Relaxed point defects in Si3O6S (P21)

Each is one defect in a periodic cell, named by the atoms that it adds and removes. Nearby atoms may have rearranged, and its site needn't be the most stable one. Unless it was free, the lattice is the bulk crystal's, which may come from another functional.

One Si vacancy (O48S8Si23, charge -2, atomic moments summing to 1.5 μB), loosely relaxed in r2SCAN:
79
Lattice="0 10.2073 0 -6.182 0 10.611 6.2153 0 10.63" pbc="T T T"
S -0.432 8.764 1.147
S 0.483 3.244 1.382
O 1.859 7.857 3.73
O -1.981 2.723 3.887
O 1.931 2.724 4.025
O -2.1 7.818 4.025
O -0.036 0.972 4.224
O -0.096 6.157 4.178
Si -1.618 1.231 4.357
Si -1.671 6.315 4.412
Si 1.46 6.453 4.407
Si 1.53 1.23 4.456
O -2.08 1.025 5.892
O 1.83 1.035 6.038
O -1.977 6.064 5.982
O 1.772 6.484 5.996
O 3.73 2.642 6.877
O -3.751 7.768 6.916
Si 3.137 1.148 6.988
O -3.875 2.665 6.964
Si -3.114 1.249 7.129
Si -3.161 6.282 7.073
Si 2.968 6.361 7.084
O 3.775 7.771 7.091
O 2.715 0.735 8.465
O -2.29 1.179 8.483
O 2.289 6.007 8.492
O -2.577 6.069 8.534
O 0.215 0.867 9.25
O -0.193 6.271 9.444
Si 1.75 1.052 9.718
Si -1.25 1.456 9.727
Si 1.366 6.175 9.82
S -5.21 6.313 9.931
Si -1.75 6.472 9.864
O -1.189 3.024 10.008
O 2.141 2.532 10.205
O -1.921 8.073 10.166
S 5.511 2.71 10.53
O 1.848 7.566 10.487
S 5.494 6.975 10.685
O 1.569 4.968 10.842
S -5.271 9.979 10.815
O -1.772 0.426 10.894
O 2.08 10.164 10.862
O -2.244 5.641 11.151
S -3.636 4.515 11.319
Si 1.461 3.437 11.39
Si -1.566 9.109 11.357
Si 1.545 8.786 11.487
O 0.074 2.796 11.842
O -0.028 8.857 11.823
O -2.833 3.704 12.558
O -2.495 8.78 12.638
O 2.489 3.433 12.668
O 2.355 8.514 12.848
O 3.818 0.155 14.066
Si -3.199 3.845 14.127
Si 3.074 3.775 14.101
O 3.724 5.261 14.143
Si -3.114 8.9 14.101
Si 3.056 8.948 14.212
O -3.724 0.177 14.273
O -3.848 5.293 14.36
O -1.896 3.706 15.092
O 1.893 3.703 15.217
O -1.956 8.574 15.207
O 1.906 9.084 15.339
Si -1.641 3.79 16.695
Si 1.514 3.782 16.786
Si -1.564 8.795 16.77
Si 1.574 8.938 16.913
O -0.072 3.582 16.955
O 0.008 8.576 17.029
O -1.901 0.121 17.116
O -2.162 5.213 17.254
O 1.877 5.233 17.376
O 1.956 0.099 17.668
S 0.133 1.074 20.093

One Si vacancy (O48S8Si23, charge -4), loosely relaxed in r2SCAN:
79
Lattice="0 10.2073 0 -6.182 0 10.611 6.2153 0 10.63" pbc="T T T"
S -0.003 8.766 0.956
S -0.679 3.862 1.208
O -1.959 7.764 3.572
O 1.801 2.684 3.871
O 2.072 7.814 4.044
O 0.041 6.186 4.11
Si -1.551 6.368 4.286
Si 1.623 1.175 4.394
O -1.78 2.72 4.435
O 0.062 0.807 4.462
Si 1.576 6.354 4.526
Si -1.498 1.165 4.666
O 2.266 1.007 5.851
O -1.823 6.468 5.886
O 1.751 6.228 6.131
O -1.911 0.836 6.206
O 3.786 7.694 6.803
O -3.88 2.55 6.872
Si -2.935 6.295 7.048
Si -3.215 1.11 7.129
Si 3.247 1.113 7.14
O 3.998 2.549 7.092
Si 3.043 6.293 7.135
O -3.769 7.69 7.071
O 2.405 0.753 8.427
O -2.219 6.003 8.446
O -2.781 0.965 8.649
O 2.664 6.234 8.657
O -0.193 0.847 9.134
O 1.386 3.008 9.42
O 0.236 6.321 9.404
Si 1.334 1.475 9.512
Si -1.627 1.173 9.786
Si -1.304 6.223 9.799
Si 1.764 6.598 10.015
O 1.832 8.288 10.058
O -1.839 2.623 10.401
O -1.789 7.683 10.358
S -5.2 10.114 10.426
S 5.164 7.312 10.501
S -5.311 4.527 10.757
O -1.989 0.051 10.908
O 1.672 0.573 10.874
S 4.621 2.113 10.934
O -1.651 5.111 10.884
Si 1.537 9.242 11.321
O 2.219 6.029 11.366
Si -1.506 8.829 11.449
Si -1.43 3.645 11.646
O 0.035 8.907 11.899
O -0.207 3.341 12.516
O -2.83 3.584 12.594
O 2.505 8.998 12.614
O 3.281 3.013 12.71
O -2.43 8.477 12.737
O -3.812 0.125 14.017
Si 3.342 3.598 14.135
Si -3.18 3.735 14.126
Si -3.048 8.912 14.14
Si 3.159 8.948 14.059
O 3.882 5.142 14.304
O 3.872 0.158 14.36
O -3.725 5.238 14.4
O 1.997 3.599 15.105
O -2.01 3.468 15.233
O 2.056 8.669 15.235
O -1.837 9.012 15.207
Si 1.65 3.747 16.657
Si -1.56 3.711 16.77
Si 1.627 8.742 16.793
Si -1.487 8.837 16.779
O 0.051 3.711 16.885
O 0.059 8.407 16.904
O -2.106 5.132 17.289
O 2.235 5.125 17.286
O 1.869 0.015 17.376
O -1.742 0.023 17.527
S 0.183 6.063 20.078
S -0.302 1.352 20.2

One S vacancy (O48S7Si24, charge -2), loosely relaxed in r2SCAN:
79
Lattice="0 10.2073 0 -6.182 0 10.611 6.2153 0 10.63" pbc="T T T"
S -0.478 8.381 1.077
O -1.858 2.69 3.761
O 1.875 2.717 3.775
O -1.956 7.807 3.932
O 1.957 7.833 3.879
O 0.012 0.886 4.134
O 0.024 6.094 4.249
Si -1.559 1.194 4.27
Si 1.56 1.251 4.361
Si -1.546 6.342 4.446
Si 1.599 6.352 4.401
O -1.998 1.074 5.822
O 1.859 1.245 5.946
O -1.894 6.23 6.022
O 1.979 6.231 5.972
Si 3.068 1.228 7.031
O -3.749 2.658 7.037
O 3.834 7.807 6.984
Si -2.989 1.237 7.094
O 3.774 2.682 7.061
Si -3.113 6.28 7.091
Si 3.167 6.343 7.07
O -3.811 7.726 7.066
O 2.442 0.817 8.426
O -2.105 1.115 8.412
O -2.462 5.981 8.519
O 2.509 6.106 8.506
O 0.024 6.311 9.268
S 5.522 0.746 9.528
O 0.29 1.003 9.545
S -5.598 5.703 9.723
Si -1.252 1.299 9.776
Si -1.523 6.383 9.757
Si 1.566 6.444 9.76
Si 1.967 1.304 9.925
O -1.858 7.889 10.228
O -1.557 2.799 10.315
O 1.662 2.894 10.292
S 5.239 6.865 10.314
O 1.85 7.938 10.286
S 4.237 2.029 10.428
S -5.652 9.941 10.805
O -1.87 0.248 10.86
S -5.097 4.272 11.015
O -1.75 5.364 10.977
O 1.836 5.421 10.972
O 2.002 0.209 11.159
Si -1.567 8.971 11.393
Si -1.462 3.868 11.511
Si 1.539 3.926 11.503
Si 1.547 8.934 11.526
O -0.034 8.834 11.891
O 0.044 3.864 12.122
O -2.524 8.646 12.645
O -2.425 3.472 12.727
O 2.551 3.579 12.697
O 2.348 8.451 12.845
O 3.81 0.128 14.036
Si -3.123 3.782 14.126
Si 3.189 3.77 14.141
Si -3.06 8.888 14.13
O -3.719 5.276 14.191
Si 3.123 8.883 14.177
O -3.669 0.168 14.251
O 3.813 5.247 14.27
O 2.018 3.564 15.247
O -1.821 8.682 15.165
O -1.981 3.629 15.273
O 2.037 8.937 15.38
Si 1.609 3.715 16.809
Si -1.553 3.751 16.83
Si -1.52 8.901 16.751
O 0.028 3.468 16.949
Si 1.641 8.924 16.945
O 0.049 8.739 17.037
O -2.004 0.171 17.133
O 1.988 5.196 17.308
O -1.883 5.237 17.367
O 2.093 0.09 17.647

One S vacancy (O48S7Si24, charge -1, atomic moments summing to 0.6 μB), loosely relaxed in r2SCAN:
79
Lattice="0 10.2073 0 -6.182 0 10.611 6.2153 0 10.63" pbc="T T T"
S -0.276 8.23 0.899
S 0.446 4.126 1.036
O -1.866 2.741 3.823
O 1.878 2.758 3.845
O -1.912 7.845 3.858
O 1.916 7.867 3.875
O 0.012 0.943 4.248
O 0.015 6.087 4.226
Si -1.557 1.255 4.36
Si 1.573 1.279 4.406
Si -1.553 6.365 4.38
Si 1.583 6.373 4.378
O -1.984 1.144 5.92
O -1.937 6.245 5.949
O 1.973 6.231 5.944
O 1.96 1.201 5.978
O -3.777 2.742 7.036
O -3.764 7.833 7.041
O 3.763 7.857 7.023
Si -3.13 1.267 7.057
Si 3.154 1.276 7.071
O 3.81 2.748 7.084
Si -3.118 6.357 7.05
Si 3.145 6.37 7.051
O 2.534 0.945 8.509
O -2.455 0.99 8.481
O -2.477 6.051 8.486
O 2.491 6.073 8.481
O 0.041 1.109 9.249
O 0.011 6.256 9.271
Si -1.496 1.275 9.73
Si -1.536 6.37 9.742
Si 1.557 6.385 9.741
Si 1.578 1.267 9.752
S -5.591 5.344 10.079
S 5.38 6.846 10.107
O -1.747 2.766 10.285
O 1.793 2.776 10.271
O -1.829 7.863 10.275
O 1.844 7.877 10.281
S -5.153 9.581 10.679
O -1.802 0.215 10.906
O 1.84 0.217 10.948
S 5.05 1.89 10.939
O -1.811 5.311 10.926
O 1.851 5.325 10.917
Si -1.537 8.929 11.449
Si -1.506 3.826 11.476
Si 1.568 3.836 11.462
Si 1.553 8.928 11.471
O 0.004 8.794 11.931
O 0.034 3.738 11.975
O -2.446 3.492 12.725
O 2.545 3.521 12.69
O -2.496 8.632 12.696
O 2.485 8.598 12.731
O 3.8 0.185 14.143
Si -3.132 3.818 14.134
Si 3.188 3.809 14.128
O -3.722 5.317 14.146
Si -3.102 8.928 14.148
O -3.717 0.208 14.204
O 3.804 5.296 14.166
Si 3.152 8.92 14.152
O 2.013 3.678 15.239
O -1.898 8.782 15.224
O -1.98 3.688 15.269
O 1.987 8.834 15.276
Si -1.545 3.82 16.82
Si 1.6 3.811 16.798
Si -1.54 8.92 16.799
Si 1.595 8.919 16.843
O 0.028 3.537 16.931
O 0.025 8.632 16.995
O -1.891 0.201 17.298
O 1.939 5.293 17.331
O 1.928 0.182 17.406
O -1.863 5.307 17.358
S -0.04 0.809 20.294

One interstitial Si atom (O48S8Si25, charge +2), loosely relaxed in r2SCAN:
81
Lattice="0 10.2073 0 -6.182 0 10.611 6.2153 0 10.63" pbc="T T T"
S 0.272 3.465 1.259
O -1.846 2.716 3.749
O -1.901 7.831 3.88
O 2.011 2.674 4.011
O 2.026 7.771 3.95
O 0.019 6.092 4.246
O 0.006 0.984 4.328
Si -1.576 1.244 4.35
Si 1.581 1.177 4.386
Si -1.555 6.346 4.408
Si 1.598 6.276 4.383
O 2.085 0.837 5.921
O -2.088 1.11 5.871
O 2.042 6.019 5.918
O -1.967 6.192 5.963
O 3.873 2.567 6.903
O 3.816 7.68 6.973
O -3.757 7.837 7.02
Si -3.153 1.245 7.069
Si 3.135 1.184 7.05
O -3.766 2.733 7.134
Si 3.14 6.203 7.074
Si -3.134 6.345 7.069
O -2.439 0.906 8.462
O 2.468 6.047 8.509
O -2.537 6.07 8.53
O 2.593 0.947 8.575
Si 4.29 9.794 9.096
O 0.033 1.055 9.321
O -0.023 6.228 9.301
S -5.443 9.579 9.532
Si -1.538 1.215 9.747
Si 1.533 1.27 9.829
Si -1.566 6.34 9.776
Si 1.516 6.362 9.76
S 5.576 5.984 9.874
O -1.803 2.715 10.264
O 1.84 2.765 10.301
S -5.326 4.6 10.315
O -1.843 7.821 10.348
O 1.846 7.862 10.271
O -1.886 0.168 10.925
O 1.971 0.19 10.938
O -1.865 5.254 10.933
O 1.838 5.318 10.947
S 5.087 2.058 11.202
S -5.559 8.733 11.32
S 5.331 7.276 11.407
Si -1.541 3.768 11.462
Si 1.539 3.835 11.496
Si -1.516 8.908 11.486
Si 1.585 8.904 11.477
O 0 3.672 11.95
O 0.041 8.865 11.914
O -2.5 3.399 12.698
O 2.517 3.512 12.721
O 2.535 8.562 12.717
O -2.385 8.572 12.793
O -3.884 0.126 14.014
O 3.89 0.16 14.049
O -3.828 5.208 14.046
Si -3.09 3.777 14.137
Si 3.195 3.806 14.148
O 3.843 5.28 14.141
Si 3.187 8.918 14.141
Si -3.116 8.926 14.162
O -1.888 3.817 15.222
O 2.09 3.664 15.312
O 2.021 8.919 15.261
O -2.008 9.113 15.352
Si -1.476 3.763 16.772
Si -1.515 8.794 16.824
Si 1.625 8.928 16.817
Si 1.639 3.792 16.854
O 0.072 3.439 16.957
O 0.045 8.581 16.953
O 1.894 5.285 17.406
O 1.847 0.189 17.46
O -1.849 5.134 17.521
O -1.873 10.153 17.829
S -0.385 1.379 20.069

One interstitial Si atom (O48S8Si25, charge -2), loosely relaxed in r2SCAN:
81
Lattice="0 10.2073 0 -6.182 0 10.611 6.2153 0 10.63" pbc="T T T"
S -0.115 8.946 1.547
S -0.154 4.11 1.657
O 1.906 2.614 3.909
O 1.99 7.713 3.933
O -1.937 7.771 3.867
O -1.923 2.676 3.951
O -0.005 6.007 4.172
O -0.017 0.878 4.319
Si -1.583 1.186 4.446
Si -1.55 6.319 4.445
Si 1.55 1.159 4.48
Si 1.546 6.27 4.473
O -1.97 1.048 6.018
O -1.774 6.325 6.046
O 1.908 1.103 6.066
O 1.742 6.274 6.085
Si -3.051 6.328 7.05
Si 3.057 6.264 7.048
O 3.748 7.72 6.974
O -3.714 7.796 7.031
Si -3.157 1.197 7.109
Si 3.142 1.173 7.114
O 3.848 2.615 7.065
O -3.799 2.669 7.055
O -2.471 6.003 8.506
O 2.536 5.959 8.536
O -2.512 0.932 8.554
O 2.555 0.924 8.585
O 0.021 1.093 9.217
O 0.026 6.236 9.235
S -5.404 4.712 9.343
Si -1.514 6.33 9.74
Si -1.504 1.225 9.76
Si 1.538 1.218 9.783
Si 1.561 6.316 9.753
O -1.747 2.715 10.32
S 5.812 7.532 10.274
O -1.809 7.822 10.279
O 1.846 7.808 10.298
O 1.752 2.705 10.357
O -1.718 0.162 10.948
O -1.722 5.27 10.934
O 1.768 0.146 10.964
O 1.764 5.262 10.955
S 5.057 2.642 11.184
Si -5.417 5.906 11.248
S -5.101 0.155 11.387
Si -1.522 3.782 11.509
Si 1.526 3.78 11.536
Si 1.545 8.846 11.494
Si -1.526 8.86 11.478
O 0.006 8.672 11.979
O -0.003 3.64 12.071
O -2.561 3.494 12.69
O 2.533 3.519 12.747
O -2.505 8.586 12.708
O 2.493 8.559 12.745
O 3.747 0.144 14.229
Si -3.115 3.671 14.186
Si 3.133 3.732 14.219
Si -3.093 8.814 14.18
Si 3.144 8.861 14.177
O -3.731 0.072 14.328
O -3.682 5.152 14.427
O 3.682 5.232 14.406
O -1.858 3.377 15.181
O 1.896 3.471 15.236
O -1.848 8.703 15.216
O 1.964 8.761 15.285
Si -1.561 3.687 16.75
Si 1.597 3.748 16.807
Si -1.545 8.808 16.802
Si 1.591 8.85 16.859
O 0.015 3.592 17.003
O -2.18 5.128 17.044
O 0.022 8.591 17.002
O 2.144 5.22 17.127
O -1.942 0.06 17.356
O 1.906 0.118 17.433
S -0.153 6.232 18.987
S 0.141 1.459 20.744

One interstitial Si atom (O48S8Si25, charge -4), loosely relaxed in r2SCAN:
81
Lattice="0 10.2073 0 -6.182 0 10.611 6.2153 0 10.63" pbc="T T T"
S 0.353 0.198 0.827
S -0.55 8.689 1.431
S -0.259 4.703 1.544
O -1.834 2.517 3.735
O 2.005 2.681 4.023
O -2.141 7.567 3.977
O 1.859 7.827 3.997
Si -1.46 1.152 4.5
O -0.075 6.054 4.472
O 0.123 0.952 4.553
Si 1.726 1.182 4.572
Si 1.483 6.365 4.561
Si -1.671 6.196 4.683
O 2.332 0.914 6.006
O -1.977 1.21 6.041
O 1.891 6.345 6.136
O -1.963 6.199 6.246
O 3.582 2.851 6.852
O -3.609 7.932 6.886
Si -3.189 1.27 7.12
O -3.827 2.747 7.131
Si 3.152 6.389 7.15
Si -3.442 6.296 7.188
O 3.805 7.858 7.156
Si 3.389 1.286 7.357
O 2.147 0.916 8.382
O -2.568 0.942 8.568
O -2.582 6.043 8.6
O 2.57 6.048 8.614
S 4.716 1.966 9.215
O 0.003 6.261 9.175
O -0.123 1.008 9.482
Si -1.535 6.358 9.734
Si 1.459 1.223 9.773
Si 1.505 6.351 9.773
Si -1.672 1.214 9.867
O 1.699 2.739 10.288
O -1.727 7.847 10.345
O -1.872 2.728 10.376
O 1.739 7.832 10.365
S -5.02 4.091 10.754
O 1.881 0.197 10.949
O -2.021 0.159 11.038
O -1.613 5.297 10.954
O 1.682 5.274 10.966
Si -5.01 6.26 11.392
Si -1.556 3.806 11.536
Si 1.495 3.767 11.515
Si 1.539 8.939 11.521
Si -1.575 8.897 11.552
O -0.012 8.926 12.006
O -0.022 3.571 12.067
O 2.538 3.496 12.698
O -2.536 3.58 12.767
O -2.446 8.503 12.832
O 2.485 8.611 12.757
O -3.781 0.145 14.124
Si 3.181 3.574 14.177
Si -3.125 3.824 14.233
Si 3.175 8.813 14.194
Si -3.162 8.872 14.226
O -3.802 5.265 14.416
O 3.992 10.183 14.36
O 3.773 5.03 14.48
O 1.971 3.141 15.185
O -1.81 3.782 15.173
O 1.898 8.92 15.191
O -2.005 8.817 15.358
Si 1.579 3.664 16.692
O 2.13 5.155 16.712
Si -1.553 3.844 16.774
Si 1.602 8.929 16.784
O -0.001 3.455 16.913
O 0.05 8.57 16.919
Si -1.51 8.916 16.904
O 1.888 0.219 17.335
O -1.932 5.325 17.284
O -1.68 0.171 17.511
S 0.767 5.96 18.679
S 0.133 0.673 20.099
S 0.215 7.189 20.234

One interstitial Si atom (O48S8Si25, charge +1, atomic moments summing to 0.6 μB), loosely relaxed in r2SCAN:
81
Lattice="0 10.2073 0 -6.182 0 10.611 6.2153 0 10.63" pbc="T T T"
S -0.041 8.681 1.008
S 0.27 3.833 1.366
O -1.866 2.734 3.749
O -1.887 7.834 3.818
O 1.966 2.695 3.924
O 1.928 7.798 3.863
O -0.011 6.062 4.229
O -0.007 0.989 4.274
Si 1.579 1.204 4.387
Si -1.582 1.261 4.355
Si 1.567 6.314 4.374
Si -1.577 6.357 4.394
O 2.031 0.965 5.92
O -2.087 1.156 5.879
O 1.983 6.136 5.925
O -1.998 6.244 5.95
O 3.746 2.722 6.948
Si 3.163 1.225 7.04
Si 3.138 6.338 7.034
O -3.814 7.827 7.047
O 3.753 7.828 6.958
Si -3.172 1.24 7.072
O -3.824 2.713 7.139
Si -3.156 6.355 7.071
O -2.446 0.917 8.462
O 2.54 0.979 8.497
O -2.528 6.084 8.519
O 2.52 6.097 8.492
O 0.004 6.158 9.229
O 0.035 1.116 9.307
Si -1.523 1.246 9.731
Si -1.519 6.349 9.739
Si 1.531 6.352 9.726
Si 5.269 9.44 9.69
Si 1.58 1.258 9.753
S -5.063 8.644 10.012
O -1.834 2.744 10.247
O 1.882 2.74 10.308
O -1.725 7.85 10.285
O 1.754 7.845 10.292
S -5.133 4.557 10.355
O -1.854 0.195 10.91
O 1.928 0.184 10.911
O -1.839 5.293 10.917
O 1.857 5.295 10.906
S 4.854 6.629 11.247
Si -1.541 3.795 11.438
S 5.424 2.002 11.48
Si 1.546 3.814 11.465
Si -1.513 8.927 11.466
Si 1.549 8.924 11.473
O 0 3.677 11.911
O 0.019 8.888 11.991
O -2.507 3.454 12.675
O 2.481 3.525 12.736
O -2.504 8.566 12.674
O 2.539 8.579 12.695
O -3.865 0.141 14.033
O 3.851 0.173 14.078
Si -3.105 3.792 14.124
O -3.821 5.239 14.077
Si -3.144 8.906 14.103
Si 3.171 8.917 14.133
Si 3.153 3.808 14.161
O 3.787 5.288 14.165
O -1.899 3.789 15.201
O -1.966 8.926 15.212
O 2.053 3.654 15.329
O 2.022 8.862 15.265
Si -1.543 3.816 16.777
Si -1.553 8.921 16.769
Si 1.574 8.912 16.815
Si 1.586 3.785 16.87
O 0.008 8.578 16.925
O 0.014 3.486 16.981
O -1.802 0.173 17.432
O 1.859 0.164 17.446
O -1.854 5.277 17.387
O 1.893 5.268 17.43
S -0.119 1.543 20.312
S -0.514 5.977 20.271

One interstitial Si atom (O48S8Si25, charge -1, atomic moments summing to 0.6 μB), loosely relaxed in r2SCAN:
81
Lattice="0 10.2073 0 -6.182 0 10.611 6.2153 0 10.63" pbc="T T T"
S -0.206 8.955 1.514
S -0.119 4.113 1.685
O -1.943 7.77 3.847
O 1.906 2.619 3.896
O -1.909 2.672 3.921
O 1.972 7.721 3.897
O -0.006 6.013 4.123
O -0.011 0.877 4.305
Si -1.579 1.186 4.447
Si -1.552 6.319 4.423
Si 1.556 1.164 4.48
Si 1.542 6.28 4.453
O -1.973 1.064 6.015
O -1.756 6.325 6.025
O 1.925 1.111 6.059
O 1.739 6.276 6.062
Si -3.025 6.32 7.033
Si 3.031 6.269 7.044
O 3.759 7.707 7.002
O -3.72 7.772 7.026
Si -3.16 1.19 7.108
Si 3.152 1.172 7.115
O 3.869 2.611 7.072
O -3.822 2.655 7.061
O -2.453 6.001 8.493
O 2.526 5.964 8.534
O -2.523 0.93 8.556
O 2.558 0.923 8.584
O 0.016 1.1 9.216
O 0.027 6.246 9.257
S -5.229 4.797 9.421
Si -1.514 6.333 9.742
Si -1.508 1.227 9.756
Si 1.534 1.223 9.776
Si 1.564 6.325 9.762
O -1.762 2.715 10.319
O 1.766 2.711 10.345
O -1.839 7.819 10.282
O 1.867 7.817 10.297
S 5.704 7.538 10.494
O -1.735 0.163 10.944
O -1.754 5.27 10.93
O 1.766 0.156 10.962
O 1.785 5.268 10.959
S 5.072 2.689 11.162
Si -5.479 5.876 11.283
S -5.137 0.128 11.352
Si -1.522 3.784 11.503
Si 1.529 3.784 11.526
Si -1.529 8.862 11.473
Si 1.542 8.856 11.487
O 0.003 8.67 11.962
O -0.001 3.649 12.055
O -2.558 3.497 12.69
O 2.545 3.51 12.731
O -2.509 8.59 12.707
O 2.492 8.573 12.739
O 3.76 0.135 14.23
Si -3.11 3.678 14.186
Si 3.133 3.723 14.207
Si -3.088 8.818 14.182
Si 3.13 8.862 14.178
O -3.736 0.075 14.312
O -3.695 5.161 14.394
O 3.692 5.222 14.385
O -1.866 3.408 15.196
O 1.9 3.458 15.224
O -1.862 8.689 15.233
O 1.953 8.755 15.284
Si -1.557 3.697 16.764
Si 1.604 3.737 16.791
Si -1.544 8.797 16.817
Si 1.589 8.836 16.859
O 0.023 3.606 17.008
O 0.022 8.556 17.028
O -2.157 5.142 17.098
O 2.17 5.196 17.139
O -1.934 0.052 17.366
O 1.909 0.101 17.435
S -0.101 6.129 19.012
S 0.113 1.469 20.722

One interstitial O atom (O49S8Si24, charge +2), loosely relaxed in r2SCAN:
81
Lattice="0 10.2073 0 -6.182 0 10.611 6.2153 0 10.63" pbc="T T T"
S 0.108 3.758 1.068
S -0.038 8.33 1.612
O -1.86 7.779 3.75
O -1.847 2.683 3.765
O 1.904 2.704 3.822
O 1.914 7.816 3.843
O 0.032 0.917 4.226
O 0.033 6.053 4.203
Si -1.536 1.222 4.38
Si 1.601 1.222 4.382
Si -1.543 6.307 4.365
Si 1.602 6.33 4.409
O -1.967 1.134 5.932
O 2.055 1.09 5.923
O -1.963 6.22 5.916
O 2.003 6.235 5.971
Si -3.113 6.326 7.043
O -3.756 7.805 7.041
Si -3.119 1.227 7.059
Si 3.182 1.226 7.072
O -3.78 2.697 7.09
O 3.829 2.703 7.091
Si 3.176 6.332 7.076
O 3.839 7.806 7.099
O -2.505 0.895 8.506
O 2.534 0.924 8.507
O -2.497 6.044 8.499
O 2.585 6.046 8.545
O 0.014 1.115 9.275
O 0.029 6.207 9.252
O -5.133 7.976 9.607
Si -1.53 1.219 9.741
Si 1.556 1.244 9.736
Si -1.51 6.326 9.733
Si 1.558 6.329 9.749
O -1.853 2.699 10.294
O 1.882 2.728 10.281
O -1.813 7.806 10.308
O 1.855 7.825 10.295
S -5.105 4.918 10.522
S 5.23 1.957 10.693
S -5.013 9.137 10.785
O -1.832 0.144 10.914
O 1.867 0.179 10.916
O -1.828 5.249 10.894
O 1.867 5.279 10.935
S 4.721 7.698 10.931
Si -1.517 3.766 11.459
Si 1.565 3.781 11.466
Si -1.502 8.875 11.479
Si 1.556 8.905 11.463
O 0.023 3.643 11.926
O 0.034 8.764 11.97
O -2.494 3.483 12.698
O 2.546 3.464 12.697
O -2.481 8.557 12.714
O 2.592 8.59 12.662
O -3.778 0.142 14.085
O 3.859 0.129 14.143
Si 3.187 3.759 14.139
O 3.856 5.231 14.115
Si 3.18 8.878 14.138
Si -3.1 3.777 14.152
O -3.748 5.257 14.15
Si -3.09 8.889 14.162
O 2.023 8.748 15.247
O -1.944 3.656 15.27
O 2.058 3.655 15.285
O -1.944 8.798 15.287
Si -1.522 3.775 16.824
Si 1.616 3.772 16.835
Si -1.515 8.89 16.841
Si 1.615 8.877 16.809
O 0.046 3.48 16.985
O 0.051 8.57 16.998
O 1.928 0.146 17.382
O -1.813 0.156 17.425
O -1.838 5.257 17.39
O 1.925 5.254 17.405
S 0.12 0.804 20.22
S -0.168 6.86 20.214

One interstitial O atom (O49S8Si24, charge -2), relaxed in r2SCAN:
81
Lattice="0 10.2073 0 -6.182 0 10.611 6.2153 0 10.63" pbc="T T T"
S 0.174 3.322 1.041
S 0.336 8.3 1.037
O -1.912 2.821 3.75
O 1.833 4.429 3.673
O -1.954 7.941 3.871
O 0.003 6.228 4.071
O 2.005 9.571 4.089
O 0.016 1.076 4.209
Si -1.534 1.393 4.416
Si 1.569 5.886 4.364
Si -1.538 6.47 4.382
Si 1.602 0.853 4.464
O 1.823 5.795 5.932
O 2.896 7.981 5.861
O 1.911 1.243 6.011
O -1.858 1.441 6.007
O -1.876 6.341 5.967
Si 3.084 6.563 6.848
Si -3.092 6.508 7.035
O -3.702 7.988 6.978
Si 3.124 1.166 7.094
Si -3.084 1.439 7.074
O 3.958 2.553 7.093
O -3.805 2.884 7.06
O 2.265 6.474 8.288
O -2.531 6.27 8.522
O 2.465 1.02 8.563
O -2.53 1.123 8.552
O -0.035 1.119 9.299
O -0.092 6.416 9.436
Si 1.507 6.587 9.655
Si -1.555 1.33 9.816
Si 1.495 1.346 9.779
Si -1.645 6.544 9.839
S -5.216 4.512 10.207
O -1.71 2.856 10.318
O 1.713 2.864 10.282
O 1.769 8.028 10.344
S -5.089 9.627 10.28
O -1.963 7.984 10.481
O 1.973 5.437 10.72
S 5.119 7.095 10.841
S 5.068 1.91 10.941
O -2.004 5.398 10.916
O -1.889 0.31 11.015
O 1.788 0.361 11.025
Si 1.567 4.029 11.385
Si -1.524 3.969 11.472
Si 1.481 9.064 11.537
Si -1.645 9.043 11.693
O 0.035 4.062 11.906
O -0.048 8.934 12.029
O -2.411 3.565 12.721
O 2.516 3.713 12.651
O 2.511 8.77 12.736
O -2.543 8.792 12.96
O -3.767 1.883 14.128
Si -3.149 3.368 14.131
Si 3.146 3.919 14.117
O 3.776 5.394 14.205
O -3.666 6.939 14.188
Si 3.104 9.023 14.206
O 3.763 0.285 14.316
Si -3.004 8.404 14.584
O 1.988 3.756 15.237
O -1.495 8.678 15.218
O -2.019 3.525 15.271
O 1.893 8.885 15.251
Si -1.626 3.777 16.829
Si 1.568 3.942 16.799
Si 1.564 9.061 16.835
O -0.002 3.702 16.936
Si -1.603 8.66 16.909
O 0.051 8.91 17.169
O 2.07 0.326 17.285
O -2.133 5.178 17.333
O 1.979 5.421 17.308
O -2.098 10.152 17.423
O -1.726 7.449 18.025
S -0.33 5.859 20
S -0.297 0.68 20.145
